Relaxed structures from a DFT study of C on O's site in a stack of monoclinic ZrO2(010) between TiN(001) electrodes with 5.5 more O per nm²

They can include metastable forms and reference structures, such as a clean host or a free molecule. Learned potentials proposed many of the starting structures, and made any amorphous part.

A periodic cell (CN60O123Ti60Zr56), relaxed in r2SCAN:
300
Lattice="10.6607 0 0 3.6445 10.1684 0 0.5174 -0.2549 30.6042" pbc="T T T"
Ti 5.838 7.706 0.013
N 4.842 1.316 0.147
N 11.26 2.255 0.114
N 11.962 6.404 0.141
Ti 9.876 6.662 0.061
N 6.122 9.854 0.111
N 8.941 0.424 0.196
N 7.218 3.037 0.158
N 3.058 3.894 0.196
N 5.414 5.628 0.195
N 7.848 7.243 0.232
N 3.685 8.142 0.197
N 10.231 8.946 0.224
N 9.572 4.7 0.251
Ti 11.329 2.154 2.14
N 0.367 0.084 2.223
Ti 8.98 0.499 2.2
N 6.886 0.922 2.197
Ti 4.801 1.349 2.181
N 2.739 1.765 2.2
N 9.266 2.591 2.197
Ti 7.209 3.02 2.219
N 5.122 3.468 2.172
Ti 3.043 3.834 2.227
N 11.66 4.291 2.17
N 7.503 5.144 2.225
N 3.371 6.024 2.188
Ti 11.977 6.417 2.249
N 9.906 6.822 2.216
N 5.765 7.722 2.197
Ti 3.69 8.192 2.217
N 12.283 8.54 2.195
N 8.152 9.389 2.164
Ti 6.06 9.887 2.177
Ti 9.585 4.672 2.256
Ti 5.425 5.585 2.261
Ti 7.84 7.254 2.273
Ti 10.231 8.982 2.263
N 8.952 0.497 4.348
Ti 6.887 0.919 4.345
N 4.81 1.339 4.318
Ti 2.741 1.751 4.332
N 11.342 2.182 4.321
Ti 9.278 2.594 4.34
N 7.203 3.032 4.327
Ti 5.121 3.451 4.327
N 3.059 3.878 4.33
Ti 11.668 4.275 4.304
N 9.589 4.709 4.349
Ti 7.509 5.139 4.346
N 5.441 5.588 4.34
Ti 3.372 6.01 4.308
N 11.969 6.413 4.335
Ti 9.9 6.829 4.344
Ti 5.753 7.723 4.319
N 3.687 8.133 4.348
N 10.21 8.962 4.346
Ti 8.141 9.402 4.288
N 6.07 9.824 4.323
Ti 0.354 0.091 4.373
N 7.827 7.27 4.357
Ti 12.282 8.554 4.355
Ti 4.799 1.302 6.448
N 2.751 1.757 6.444
Ti 7.229 3.021 6.426
N 5.141 3.461 6.45
Ti 9.6 4.673 6.444
Ti 5.427 5.618 6.429
Ti 11.99 6.39 6.428
Ti 7.809 7.305 6.44
Ti 10.177 8.98 6.439
N 8.131 9.39 6.445
N 0.336 0.077 6.507
Ti 8.944 0.535 6.465
N 6.881 0.917 6.484
Ti 11.344 2.199 6.492
N 9.28 2.598 6.481
Ti 3.048 3.881 6.451
N 11.664 4.294 6.494
N 7.518 5.152 6.463
N 3.373 6.007 6.484
N 9.893 6.826 6.487
N 5.746 7.712 6.487
Ti 3.691 8.107 6.455
N 12.273 8.553 6.496
Ti 6.076 9.818 6.487
N 4.854 1.412 8.415
N 3.122 3.848 8.437
N 5.469 5.566 8.425
N 11.957 6.464 8.423
N 5.955 9.828 8.441
N 11.385 2.16 8.476
N 7.218 3.026 8.514
N 9.569 4.68 8.467
N 7.85 7.271 8.515
N 10.177 8.941 8.476
N 8.916 0.55 8.595
Ti 5.154 3.472 8.586
N 3.66 8.107 8.582
Ti 0.305 0.147 8.748
Ti 6.887 0.966 8.695
Ti 7.46 5.163 8.73
Ti 9.929 6.724 8.661
Ti 12.24 8.495 8.691
Ti 5.704 7.746 8.808
Ti 3.338 5.99 8.925
Ti 2.89 1.623 9.036
Ti 11.748 4.242 8.972
Ti 9.309 2.691 9.066
Ti 8.275 9.188 9.081
O 3.704 0.378 10.288
O 2.078 5.154 10.339
O 5.084 3.388 10.532
O 10.648 3.555 10.477
O 7.461 5.062 10.546
O 10.133 6.254 10.515
O 6.074 8.11 10.534
O 10.717 0.538 10.63
O 6.784 0.82 10.599
O 4.317 6.094 10.58
O 11.999 8.587 10.573
O 2.453 2.501 10.667
O 8.903 8.612 10.768
O 8.539 2.52 10.947
Zr 8.763 0.278 11.517
Zr 3.524 4.399 11.559
Zr 9.126 4.644 11.576
Zr 6.401 2.511 11.874
Zr 11.526 2.149 11.97
Zr 10.572 7.602 11.992
Zr 7.818 9.797 12.019
Zr 5.224 7.187 12.143
O 4.884 1.306 12.81
O 9.074 6.281 12.838
O 3.628 6.058 12.92
O 10.037 1.093 12.989
O 2.154 0.937 13.095
O 2.257 3.557 13.068
O 10.329 3.627 13.101
O 4.979 3.696 13.134
O 7.66 3.708 13.107
O 4.138 8.572 13.144
O 12.026 8.876 13.05
O 7.45 1.117 13.161
O 6.711 8.566 13.166
O 9.376 8.829 13.247
O 11.616 6.324 13.304
O 6.361 6.14 13.417
Zr 13.286 7.395 14.087
Zr 3.593 2.294 14.163
Zr 8.907 2.342 14.201
Zr 8.008 7.281 14.239
Zr 11.577 4.619 14.577
Zr 5.333 9.61 14.566
Zr 6.228 4.502 14.671
Zr 10.718 9.707 14.656
O 3.498 0.504 15.184
O 8.743 0.621 15.359
O 7.886 5.638 15.416
O 2.525 5.701 15.351
O 2.141 3.175 15.69
O 4.795 3.166 15.68
O 10.166 3.222 15.662
O 3.887 8.297 15.665
O 6.546 8.277 15.744
O 9.235 8.266 15.703
O 11.893 8.306 15.692
O 7.485 3.135 15.758
O 0.805 0.61 16.021
O 5.233 5.668 16.05
O 10.564 5.69 16.006
O 6.138 0.564 16.159
Zr 8.892 4.538 16.808
Zr 3.537 4.581 16.758
Zr 7.986 9.669 16.765
Zr 13.366 9.692 16.754
Zr 11.511 2.317 17.221
Zr 5.295 7.376 17.216
Zr 10.628 7.364 17.177
Zr 6.122 2.25 17.392
O 4.215 1.305 17.747
O 9.681 1.274 17.887
O 3.569 6.327 17.899
O 8.93 6.3 17.922
O 12.076 8.803 18.234
O 2.266 3.704 18.257
O 7.642 3.732 18.288
O 10.301 3.723 18.329
O 4.892 3.774 18.324
O 4.081 8.8 18.331
O 6.744 8.787 18.271
O 9.404 8.757 18.321
O 1.709 1.26 18.736
O 6.258 6.313 18.691
O 11.581 6.344 18.693
C 6.575 1.517 19.376
Zr 3.537 2.31 19.386
Zr 7.979 7.38 19.374
Zr 13.337 7.392 19.38
Zr 8.833 2.305 19.463
Zr 10.743 9.56 19.731
Zr 6.248 4.541 19.807
Zr 11.558 4.598 19.806
Zr 5.364 9.68 19.817
O 8.84 0.526 20.491
O 3.484 0.57 20.503
O 2.646 5.669 20.501
O 7.98 5.714 20.539
O 6.214 1.014 20.734
O 2.136 3.213 20.932
O 4.786 3.249 20.901
O 10.132 3.224 20.893
O 3.957 8.279 20.872
O 6.605 8.282 20.946
O 9.295 8.424 20.901
O 11.97 8.245 20.953
O 7.525 3.327 21.079
O 0.811 0.585 21.303
O 5.322 5.665 21.305
O 10.635 5.7 21.297
Zr 3.57 4.609 21.978
Zr 8.933 4.64 22.031
Zr 7.971 9.644 22.011
Zr 13.405 9.678 21.991
Zr 11.53 2.342 22.421
Zr 5.345 7.366 22.439
Zr 10.689 7.416 22.443
Zr 6.223 2.433 22.453
O 4.574 1.217 23.055
O 3.618 6.313 23.148
O 9.837 1.23 23.193
O 8.95 6.366 23.164
O 2.326 3.715 23.488
O 10.329 3.731 23.542
O 4.106 8.769 23.533
O 6.77 8.774 23.469
O 9.437 8.837 23.508
O 12.107 8.799 23.474
O 4.999 3.716 23.569
O 7.671 3.739 23.602
O 1.879 1.221 23.778
O 7.2 1.241 23.769
O 6.274 6.311 23.949
O 11.64 6.318 23.884
Zr 3.55 2.301 24.559
Zr 8.915 2.342 24.634
Zr 7.977 7.381 24.63
Zr 13.319 7.379 24.595
Zr 5.312 9.737 25.014
Zr 10.691 9.736 24.962
Zr 6.293 4.582 25.134
Zr 11.622 4.623 25.083
O 3.367 0.611 25.7
O 8.639 0.719 25.866
O 2.632 5.687 25.878
O 7.932 5.745 25.856
O 4.849 3.137 26.077
O 2.217 3.16 26.123
O 10.235 3.285 26.057
O 3.844 8.314 26.057
O 9.217 8.31 26.077
O 11.892 8.403 26.085
O 6.495 8.359 26.185
O 5.895 0.569 26.318
O 11.253 0.686 26.297
O 7.543 3.251 26.322
O 10.585 5.847 26.406
O 5.205 5.616 26.483
Zr 7.912 9.674 27.204
Zr 13.314 9.688 27.244
Zr 3.624 4.417 27.284
Zr 9.101 4.681 27.286
Zr 5.12 7.35 27.534
Zr 6.232 2.128 27.564
Zr 11.575 2.263 27.636
Zr 10.595 7.654 27.592
O 4.442 1.15 28.366
O 4.201 8.938 28.468
O 10.046 3.322 28.584
O 2.07 3.792 28.625
O 12.266 8.389 28.635
O 2.097 0.811 28.657
O 7.449 0.954 28.683
O 10.218 0.992 28.692
O 5.288 3.524 28.705
O 3.898 6 28.669
O 9.148 8.795 28.66
O 7.781 4.836 28.773
O 10.147 6.171 28.815
O 6.578 7.613 28.799
Ti 0.765 -0.105 29.967
Ti 3.359 1.24 30.049
Ti 9.805 2.401 30.258
Ti 7.396 0.765 30.484
Ti 12.301 4.016 30.531
Ti 7.965 4.89 30.532
Ti 5.523 3.341 30.584
Ti 3.891 5.898 30.572
Ti 12.686 8.304 30.552
Ti 8.813 9.022 30.591

A periodic cell (CN60O123Ti60Zr56), relaxed in HSE06:
300
Lattice="10.6607 0 0 3.6445 10.1684 0 0.5174 -0.2549 30.6042" pbc="T T T"
Ti 4.986 3.646 0.002
Ti 5.819 7.692 0.047
Ti 9.868 6.656 0.084
N 6.156 9.852 0.116
N 8.923 0.416 0.207
N 4.851 1.318 0.174
N 11.174 2.312 0.151
N 7.203 3.056 0.192
N 3.044 3.921 0.218
N 5.394 5.637 0.21
N 11.953 6.41 0.163
N 3.669 8.144 0.221
N 10.224 8.942 0.241
N 9.548 4.709 0.27
N 7.847 7.246 0.251
Ti 11.286 2.16 2.147
N 0.364 0.088 2.237
Ti 8.953 0.513 2.207
N 6.869 0.939 2.204
Ti 4.809 1.354 2.19
N 2.729 1.767 2.21
N 9.241 2.61 2.215
N 5.105 3.481 2.181
N 11.645 4.306 2.174
N 7.488 5.158 2.24
N 3.356 6.044 2.19
N 9.9 6.825 2.228
N 5.747 7.736 2.206
Ti 3.677 8.236 2.217
N 12.278 8.546 2.203
N 8.138 9.396 2.171
Ti 6.067 9.92 2.193
Ti 7.214 3.026 2.25
Ti 2.997 3.811 2.257
Ti 9.602 4.674 2.296
Ti 5.382 5.595 2.302
Ti 11.977 6.428 2.28
Ti 7.837 7.26 2.313
Ti 10.214 8.995 2.296
N 8.938 0.507 4.341
N 4.794 1.349 4.323
Ti 2.72 1.758 4.34
N 11.334 2.188 4.318
N 7.183 3.048 4.328
Ti 5.094 3.482 4.324
N 3.053 3.884 4.331
Ti 11.67 4.263 4.311
Ti 7.476 5.167 4.343
Ti 3.381 6.016 4.303
N 11.954 6.42 4.337
Ti 9.874 6.851 4.344
Ti 5.761 7.719 4.316
N 3.674 8.144 4.349
Ti 8.155 9.392 4.293
N 6.056 9.831 4.329
Ti 0.317 0.112 4.379
Ti 6.893 0.92 4.355
Ti 9.268 2.588 4.352
N 9.573 4.72 4.351
N 5.433 5.602 4.353
N 7.818 7.28 4.371
Ti 12.252 8.583 4.357
N 10.202 8.97 4.356
Ti 8.913 0.553 6.439
N 2.741 1.762 6.422
Ti 7.23 3.044 6.397
N 5.132 3.481 6.437
Ti 3.018 3.884 6.418
Ti 9.618 4.682 6.401
Ti 5.391 5.647 6.404
Ti 12.001 6.39 6.395
Ti 7.8 7.312 6.426
Ti 3.687 8.108 6.444
Ti 10.151 8.975 6.421
N 0.312 0.093 6.488
N 6.863 0.937 6.493
Ti 4.794 1.307 6.456
Ti 11.316 2.217 6.46
N 9.263 2.61 6.486
N 11.655 4.3 6.498
N 7.51 5.155 6.46
N 3.362 6.022 6.481
N 9.895 6.82 6.481
N 5.728 7.731 6.503
N 12.271 8.556 6.495
N 8.117 9.402 6.463
Ti 6.083 9.824 6.497
N 4.841 1.488 8.388
N 11.359 2.174 8.449
N 3.113 3.84 8.409
N 9.576 4.687 8.448
N 5.444 5.595 8.424
N 11.96 6.452 8.418
N 5.878 9.879 8.428
N 7.2 3.046 8.494
N 7.869 7.258 8.508
N 10.19 8.914 8.456
N 8.893 0.577 8.574
Ti 5.109 3.515 8.558
Ti 9.96 6.645 8.643
N 3.649 8.107 8.559
Ti 0.276 0.206 8.71
Ti 6.903 1.052 8.661
Ti 7.451 5.155 8.702
Ti 12.238 8.474 8.664
Ti 5.649 7.736 8.795
Ti 11.757 4.225 8.937
Ti 3.332 5.983 8.913
Ti 2.917 1.568 9.034
Ti 9.307 2.72 9.026
Ti 8.362 9.081 9.046
O 3.79 0.283 10.201
O 2.11 5.079 10.321
O 5.071 3.427 10.518
O 10.649 3.548 10.46
O 7.498 5.07 10.507
O 10.167 6.224 10.514
O 6.061 8.111 10.513
O 11.993 8.603 10.538
O 10.691 0.554 10.599
O 6.766 0.847 10.561
O 4.28 6.153 10.601
O 2.452 2.371 10.654
O 8.965 8.553 10.759
O 8.52 2.543 10.915
Zr 8.74 0.302 11.457
Zr 3.557 4.453 11.58
Zr 9.133 4.637 11.559
Zr 6.396 2.519 11.842
Zr 11.526 2.146 11.944
Zr 10.588 7.584 11.969
Zr 7.869 9.753 11.954
Zr 5.222 7.25 12.143
O 4.824 1.287 12.775
O 9.096 6.28 12.838
O 9.999 1.118 12.926
O 3.678 6.079 12.953
O 12.025 8.862 13.019
O 7.438 1.124 13.106
O 2.294 3.569 13.057
O 10.347 3.626 13.099
O 5.013 3.685 13.102
O 7.666 3.707 13.083
O 2.076 0.991 13.21
O 4.151 8.591 13.187
O 6.728 8.636 13.175
O 9.381 8.805 13.228
O 11.651 6.319 13.304
O 6.388 6.19 13.39
Zr 3.591 2.274 14.142
Zr 13.297 7.406 14.09
Zr 8.909 2.327 14.158
Zr 8.024 7.303 14.225
Zr 6.216 4.558 14.618
Zr 11.575 4.649 14.559
Zr 5.316 9.649 14.638
Zr 10.713 9.712 14.608
O 8.711 0.611 15.311
O 3.328 0.631 15.398
O 2.525 5.721 15.368
O 7.893 5.662 15.409
O 4.756 3.249 15.622
O 2.125 3.222 15.683
O 7.47 3.192 15.704
O 10.142 3.213 15.666
O 3.873 8.302 15.686
O 6.556 8.314 15.74
O 9.239 8.282 15.724
O 11.869 8.309 15.691
O 5.94 0.689 15.81
O 5.257 5.704 16.041
O 10.559 5.672 16.01
O 0.657 0.622 16.084
Zr 3.58 4.628 16.748
Zr 13.255 9.612 16.749
Zr 8.897 4.57 16.79
Zr 8.053 9.679 16.764
Zr 11.601 2.357 17.127
Zr 6.261 2.264 17.2
Zr 10.66 7.341 17.245
Zr 5.328 7.41 17.235
O 4.661 1.148 18.041
O 9.219 1.105 17.964
O 8.991 6.249 17.974
O 3.664 6.292 17.957
C 7.722 0.978 18.175
O 2.345 3.67 18.236
O 12.16 8.582 18.248
O 10.334 3.537 18.342
O 4.99 3.667 18.325
O 7.635 3.748 18.303
O 9.463 8.722 18.339
O 4.109 8.794 18.336
O 6.795 8.781 18.269
O 1.786 1.226 18.61
O 11.641 6.206 18.658
O 6.294 6.332 18.684
Zr 3.555 2.299 19.374
Zr 13.364 7.347 19.405
Zr 8.024 7.392 19.398
Zr 8.825 2.423 19.499
Zr 6.22 4.618 19.814
Zr 5.385 9.684 19.82
Zr 10.812 9.723 19.771
Zr 11.587 4.572 19.852
O 3.436 0.594 20.526
O 8.786 0.652 20.629
O 2.622 5.641 20.562
O 7.958 5.664 20.551
O 2.149 3.184 20.934
O 4.792 3.214 20.867
O 10.144 3.255 20.943
O 3.959 8.289 20.881
O 6.607 8.299 20.934
O 9.257 8.257 20.909
O 11.964 8.306 20.911
O 7.447 3.225 20.959
O 6.1 0.62 21.183
O 0.777 0.609 21.252
O 5.291 5.673 21.294
O 10.629 5.687 21.289
Zr 3.595 4.575 22.011
Zr 8.917 4.627 22.044
Zr 8.064 9.665 21.961
Zr 13.406 9.688 21.989
Zr 6.192 2.288 22.431
Zr 11.531 2.322 22.446
Zr 5.359 7.387 22.448
Zr 10.685 7.415 22.405
O 4.52 1.2 23.14
O 9.857 1.214 23.219
O 3.651 6.291 23.166
O 8.983 6.321 23.173
O 2.326 3.697 23.494
O 7.675 3.694 23.547
O 6.797 8.744 23.479
O 4.124 8.757 23.531
O 9.463 8.785 23.523
O 12.124 8.774 23.46
O 5.004 3.669 23.556
O 10.333 3.708 23.559
O 1.862 1.21 23.806
O 7.198 1.237 23.843
O 6.301 6.283 23.918
O 11.651 6.309 23.878
Zr 3.534 2.289 24.581
Zr 8.908 2.321 24.636
Zr 7.992 7.358 24.602
Zr 13.325 7.356 24.582
Zr 5.34 9.718 25.022
Zr 10.715 9.703 24.963
Zr 6.285 4.568 25.108
Zr 11.6 4.628 25.088
O 3.357 0.605 25.734
O 7.924 5.713 25.834
O 8.66 0.691 25.869
O 2.616 5.682 25.881
O 4.817 3.141 26.092
O 2.183 3.176 26.143
O 10.204 3.279 26.067
O 3.865 8.292 26.052
O 9.243 8.277 26.073
O 11.911 8.383 26.092
O 6.521 8.342 26.208
O 5.913 0.54 26.325
O 11.278 0.661 26.317
O 7.51 3.242 26.32
O 10.569 5.822 26.431
O 5.202 5.603 26.473
Zr 7.966 9.632 27.163
Zr 13.344 9.663 27.219
Zr 3.6 4.435 27.284
Zr 9.073 4.664 27.282
Zr 5.129 7.327 27.543
Zr 6.188 2.126 27.557
Zr 11.56 2.263 27.639
Zr 10.615 7.634 27.608
O 4.434 1.07 28.383
O 4.22 8.94 28.472
O 10.046 3.326 28.595
O 2.06 3.799 28.642
O 12.265 8.408 28.647
O 2.049 0.884 28.733
O 7.396 1.021 28.726
O 10.196 0.973 28.675
O 5.26 3.487 28.73
O 3.903 5.995 28.676
O 9.149 8.751 28.662
O 7.81 4.837 28.807
O 10.186 6.181 28.849
O 6.539 7.567 28.844
Ti 0.696 -0.057 29.914
Ti 3.419 1.17 30.051
Ti 9.794 2.514 30.294
Ti 7.377 0.823 30.502
Ti 12.326 4.025 30.53
Ti 7.94 4.92 30.567
Ti 3.881 5.917 30.598
Ti 12.649 8.316 30.569
Ti 8.821 8.961 30.598

A periodic cell (CN60O123Ti60Zr56, net moment 1 μB), relaxed in HSE06:
300
Lattice="10.6607 0 0 3.6445 10.1684 0 0.5174 -0.2549 30.6042" pbc="T T T"
Ti 5.815 7.686 0.045
Ti 9.866 6.657 0.078
N 6.175 9.843 0.117
N 8.912 0.403 0.208
N 4.855 1.315 0.181
N 11.145 2.328 0.159
N 7.195 3.058 0.197
N 3.039 3.915 0.219
N 5.387 5.633 0.211
N 11.951 6.404 0.168
N 3.667 8.123 0.229
N 10.222 8.932 0.245
N 9.538 4.711 0.275
N 7.844 7.244 0.252
Ti 11.277 2.166 2.143
N 0.362 0.082 2.242
Ti 8.944 0.508 2.203
N 6.864 0.938 2.207
Ti 4.811 1.351 2.19
N 2.724 1.762 2.216
N 9.232 2.613 2.223
N 5.101 3.475 2.188
N 11.637 4.306 2.181
N 7.485 5.156 2.245
N 3.349 6.038 2.197
N 9.897 6.821 2.235
N 5.742 7.735 2.211
Ti 3.67 8.232 2.204
N 12.276 8.539 2.211
N 8.133 9.395 2.182
Ti 6.065 9.918 2.181
Ti 7.21 3.028 2.254
Ti 2.991 3.813 2.257
Ti 9.598 4.673 2.3
Ti 5.374 5.591 2.307
Ti 11.976 6.419 2.279
Ti 7.832 7.256 2.317
Ti 10.209 8.989 2.299
N 8.934 0.503 4.341
N 4.789 1.346 4.326
Ti 2.715 1.761 4.345
N 11.329 2.183 4.321
N 7.176 3.046 4.333
Ti 5.087 3.493 4.328
N 3.048 3.879 4.334
Ti 11.665 4.251 4.317
Ti 7.469 5.176 4.345
Ti 3.38 6.001 4.307
N 11.948 6.42 4.339
Ti 9.865 6.862 4.347
Ti 5.757 7.707 4.316
Ti 8.152 9.377 4.304
N 6.051 9.829 4.328
Ti 0.312 0.121 4.377
Ti 6.888 0.906 4.354
Ti 9.265 2.573 4.353
N 9.567 4.72 4.355
N 5.429 5.6 4.356
N 7.812 7.279 4.375
N 3.668 8.14 4.354
Ti 12.245 8.593 4.362
N 10.196 8.968 4.36
Ti 8.904 0.548 6.442
N 2.736 1.758 6.421
Ti 7.226 3.042 6.402
N 5.129 3.478 6.437
Ti 3.015 3.886 6.424
Ti 9.611 4.679 6.407
Ti 5.389 5.641 6.407
Ti 11.992 6.385 6.404
Ti 7.803 7.304 6.434
Ti 10.148 8.975 6.431
N 0.306 0.088 6.478
N 6.857 0.934 6.495
Ti 4.793 1.306 6.467
Ti 11.306 2.217 6.463
N 9.256 2.611 6.481
N 11.648 4.298 6.498
N 7.508 5.149 6.461
N 3.355 6.021 6.48
N 9.891 6.816 6.479
N 5.723 7.73 6.501
Ti 3.675 8.105 6.457
N 12.266 8.554 6.494
N 8.109 9.402 6.457
Ti 6.079 9.82 6.514
N 4.84 1.496 8.392
N 11.342 2.171 8.45
N 3.109 3.848 8.405
N 5.441 5.594 8.424
N 11.957 6.452 8.422
N 5.86 9.882 8.428
N 7.197 3.041 8.499
N 9.574 4.684 8.453
N 7.87 7.241 8.511
N 3.641 8.105 8.55
N 10.185 8.909 8.467
N 8.886 0.572 8.568
Ti 5.112 3.514 8.577
Ti 0.263 0.211 8.737
Ti 6.894 1.046 8.687
Ti 7.454 5.154 8.717
Ti 9.965 6.636 8.669
Ti 12.225 8.487 8.685
Ti 5.637 7.718 8.791
Ti 3.317 5.976 8.919
Ti 2.916 1.559 9.041
Ti 9.296 2.718 9.049
Ti 11.756 4.208 8.953
Ti 8.358 9.054 9.1
O 3.79 0.273 10.208
O 2.113 5.075 10.319
O 5.069 3.442 10.514
O 10.645 3.552 10.463
O 7.502 5.064 10.513
O 10.173 6.235 10.521
O 6.065 8.101 10.484
O 11.998 8.612 10.547
O 10.683 0.548 10.6
O 6.762 0.851 10.57
O 2.434 2.369 10.62
O 4.267 6.177 10.588
O 8.955 8.552 10.779
O 8.527 2.538 10.916
Zr 8.746 0.309 11.503
Zr 3.568 4.485 11.604
Zr 9.142 4.647 11.585
Zr 6.405 2.544 11.858
Zr 11.537 2.157 11.961
Zr 10.61 7.588 12.002
Zr 7.893 9.806 11.992
Zr 5.239 7.259 12.138
O 4.865 1.339 12.768
O 9.114 6.297 12.842
O 10.017 1.134 12.942
O 2.285 3.576 13.026
O 3.698 6.091 12.954
O 12.05 8.885 13.03
O 2.125 0.978 13.127
O 7.459 1.141 13.125
O 10.352 3.643 13.101
O 5.02 3.721 13.088
O 7.68 3.727 13.074
O 6.754 8.624 13.136
O 4.165 8.596 13.171
O 9.411 8.84 13.232
O 11.67 6.34 13.303
O 6.402 6.204 13.381
Zr 3.581 2.308 14.148
Zr 13.31 7.425 14.112
Zr 8.917 2.357 14.191
Zr 8.043 7.325 14.241
Zr 6.226 4.59 14.621
Zr 11.575 4.648 14.596
Zr 5.364 9.642 14.595
Zr 10.747 9.724 14.649
O 3.452 0.571 15.239
O 8.739 0.657 15.376
O 2.534 5.73 15.357
O 7.902 5.685 15.397
O 4.741 3.275 15.594
O 2.124 3.218 15.663
O 7.471 3.212 15.686
O 10.147 3.251 15.658
O 3.911 8.317 15.682
O 6.586 8.311 15.735
O 9.277 8.307 15.709
O 11.919 8.335 15.697
O 6.046 0.677 15.924
O 0.789 0.631 15.98
O 5.26 5.702 16.048
O 10.579 5.718 16.008
Zr 3.548 4.628 16.753
Zr 8.911 4.595 16.812
Zr 8.051 9.71 16.772
Zr 13.381 9.686 16.774
Zr 11.541 2.315 17.206
Zr 6.178 2.366 17.192
Zr 5.335 7.402 17.232
Zr 10.664 7.398 17.234
O 4.36 1.296 17.809
O 9.856 1.219 17.917
O 3.625 6.326 17.918
O 8.978 6.302 17.942
O 2.3 3.695 18.237
O 4.954 3.724 18.33
O 10.318 3.693 18.312
O 7.634 3.787 18.276
O 9.435 8.738 18.347
O 12.131 8.75 18.255
O 4.127 8.791 18.337
O 6.79 8.789 18.265
C 7.119 1.172 18.606
O 1.792 1.245 18.687
O 6.282 6.337 18.697
O 11.624 6.305 18.683
Zr 3.535 2.309 19.358
Zr 8.85 2.253 19.354
Zr 8.013 7.392 19.386
Zr 13.349 7.384 19.391
Zr 6.261 4.589 19.814
Zr 11.574 4.583 19.819
Zr 5.406 9.684 19.823
Zr 10.743 9.643 19.865
O 3.508 0.575 20.495
O 2.653 5.643 20.514
O 7.97 5.668 20.54
O 8.845 0.56 20.58
O 2.149 3.201 20.933
O 4.813 3.197 20.872
O 10.152 3.218 20.9
O 3.983 8.278 20.874
O 6.623 8.297 20.949
O 9.274 8.256 20.907
O 7.472 3.211 20.972
O 12.006 8.222 20.971
O 0.827 0.577 21.299
O 6.155 0.564 21.321
O 5.314 5.654 21.307
O 10.634 5.662 21.292
Zr 3.595 4.578 21.978
Zr 8.921 4.571 21.987
Zr 8.064 9.667 21.985
Zr 13.423 9.66 21.991
Zr 6.202 2.308 22.425
Zr 11.524 2.325 22.414
Zr 5.363 7.373 22.432
Zr 10.685 7.373 22.417
O 4.495 1.209 23.141
O 3.638 6.288 23.149
O 9.836 1.207 23.198
O 8.971 6.287 23.159
O 2.321 3.701 23.488
O 4.13 8.74 23.539
O 6.799 8.738 23.492
O 9.46 8.755 23.537
O 12.126 8.771 23.485
O 4.998 3.672 23.567
O 7.672 3.687 23.551
O 10.328 3.694 23.552
O 1.839 1.222 23.826
O 7.177 1.247 23.883
O 6.29 6.279 23.93
O 11.649 6.297 23.894
Zr 3.527 2.29 24.566
Zr 8.906 2.304 24.615
Zr 8.002 7.329 24.578
Zr 13.332 7.345 24.574
Zr 10.721 9.691 24.95
Zr 5.348 9.714 25.009
Zr 6.28 4.557 25.093
Zr 11.597 4.603 25.069
O 3.364 0.598 25.733
O 7.923 5.7 25.835
O 8.668 0.679 25.872
O 2.618 5.667 25.881
O 4.81 3.129 26.1
O 2.174 3.169 26.147
O 10.198 3.262 26.064
O 3.865 8.278 26.054
O 9.241 8.253 26.076
O 11.914 8.368 26.101
O 6.516 8.336 26.219
O 5.919 0.518 26.336
O 11.283 0.643 26.327
O 7.506 3.236 26.334
O 10.567 5.8 26.434
O 5.203 5.59 26.482
Zr 7.967 9.615 27.141
Zr 13.343 9.649 27.203
Zr 3.589 4.435 27.267
Zr 9.056 4.647 27.262
Zr 6.187 2.117 27.54
Zr 5.133 7.32 27.529
Zr 11.545 2.259 27.622
Zr 10.614 7.611 27.586
O 4.424 1.044 28.389
O 4.215 8.929 28.481
O 10.039 3.324 28.596
O 2.051 3.797 28.643
O 7.388 1.021 28.734
O 10.182 0.963 28.666
O 5.266 3.463 28.743
O 3.899 5.987 28.678
O 12.259 8.398 28.651
O 9.149 8.737 28.665
O 2.03 0.9 28.75
O 7.812 4.843 28.809
O 6.533 7.558 28.849
O 10.196 6.178 28.859
Ti 0.675 -0.037 29.883
Ti 3.441 1.159 30.037
Ti 9.781 2.545 30.298
Ti 7.374 0.822 30.503
Ti 12.327 4.017 30.511
Ti 12.638 8.311 30.548
Ti 5.507 3.385 30.6
Ti 7.932 4.927 30.563
Ti 3.88 5.906 30.584
Ti 8.818 8.943 30.566
